Relaxed structures: AgAlO2

The amount of Cr in AgAlO2 was varied, by putting it in place of one Ag atom in cells of 52, 28 and 16 atoms. In each cell the atoms and the lattice relaxed.

Cr substituting for Ag in AgAlO2 (R-3m), 7.69% Cr, spin-polarized, relaxed in r2SCAN:
{"group": "R-3", "cell": {"a": 10.381, "c": 18.355}, "sites": [["Ag", "18f", 0.027, 0.437, 0.6665], ["Ag", "18f", 0.0515, 0.8721, 0.3328], ["Al", "3b", 0, 0, 0.5], ["Al", "18f", 0.0257, 0.436, 0.1668], ["Al", "18f", 0.0512, 0.8721, 0.8345], ["Cr", "3a", 0, 0, 0], ["O", "6c", 0, 0, 0.1106], ["O", "18f", 0.0248, 0.4354, 0.5518], ["O", "18f", 0.0249, 0.4352, 0.7813], ["O", "18f", 0.051, 0.8728, 0.2176], ["O", "18f", 0.0514, 0.8718, 0.4479]]}

Cr substituting for Ag in AgAlO2 (R-3m), 7.69% Cr, spin-polarized, relaxed in PBEsol:
{"group": "R-3", "cell": {"a": 10.385, "c": 18.25}, "sites": [["Ag", "18f", 0.0274, 0.5901, 0.6665], ["Ag", "18f", 0.0515, 0.1794, 0.3328], ["Al", "3b", 0, 0, 0.5], ["Al", "18f", 0.0257, 0.5896, 0.1668], ["Al", "18f", 0.0512, 0.1791, 0.8345], ["Cr", "3a", 0, 0, 0], ["O", "6c", 0, 0, 0.1101], ["O", "18f", 0.0248, 0.5895, 0.5522], ["O", "18f", 0.025, 0.5896, 0.7808], ["O", "18f", 0.051, 0.1782, 0.2181], ["O", "18f", 0.0514, 0.1796, 0.4475]]}

Cr substituting for Ag in AgAlO2 (R-3m), 14.3% Cr, spin-polarized, relaxed in r2SCAN:
{"group": "R-3", "cell": {"a": 7.616, "c": 18.324}, "sites": [["Ag", "18f", 0.0488, 0.8093, 0.6671], ["Al", "3b", 0, 0, 0.5], ["Al", "18f", 0.0475, 0.8097, 0.1656], ["Cr", "3a", 0, 0, 0], ["O", "6c", 0, 0, 0.1105], ["O", "18f", 0.0468, 0.8111, 0.7823], ["O", "18f", 0.0471, 0.8095, 0.552]]}

Cr substituting for Ag in AgAlO2 (R-3m), 14.3% Cr, spin-polarized, relaxed in PBEsol:
{"group": "R-3", "cell": {"a": 7.618, "c": 18.22}, "sites": [["Ag", "18f", 0.0491, 0.8092, 0.667], ["Al", "3b", 0, 0, 0.5], ["Al", "18f", 0.0475, 0.8098, 0.1656], ["Cr", "3a", 0, 0, 0], ["O", "6c", 0, 0, 0.1101], ["O", "18f", 0.0468, 0.8111, 0.7818], ["O", "18f", 0.047, 0.8093, 0.5524]]}

Cr substituting for Ag in AgAlO2 (R-3m), 25% Cr, spin-polarized, relaxed in r2SCAN:
{"group": "R-3m", "cell": {"a": 5.756, "c": 18.285}, "sites": [["Ag", "9e", 0, 0.5, 0], ["Al", "3b", 0, 0, 0.5], ["Al", "9d", 0, 0.5, 0.5], ["Cr", "3a", 0, 0, 0], ["O", "6c", 0, 0, 0.111], ["O", "18h", 0.0017, 0.5009, 0.8846]]}

Cr substituting for Ag in AgAlO2 (R-3m), 25% Cr, spin-polarized, relaxed in PBEsol:
{"group": "R-3m", "cell": {"a": 5.758, "c": 18.186}, "sites": [["Ag", "9e", 0, 0.5, 0], ["Al", "3b", 0, 0, 0.5], ["Al", "9d", 0, 0.5, 0.5], ["Cr", "3a", 0, 0, 0], ["O", "6c", 0, 0, 0.1105], ["O", "18h", 0.0016, 0.5008, 0.8851]]}
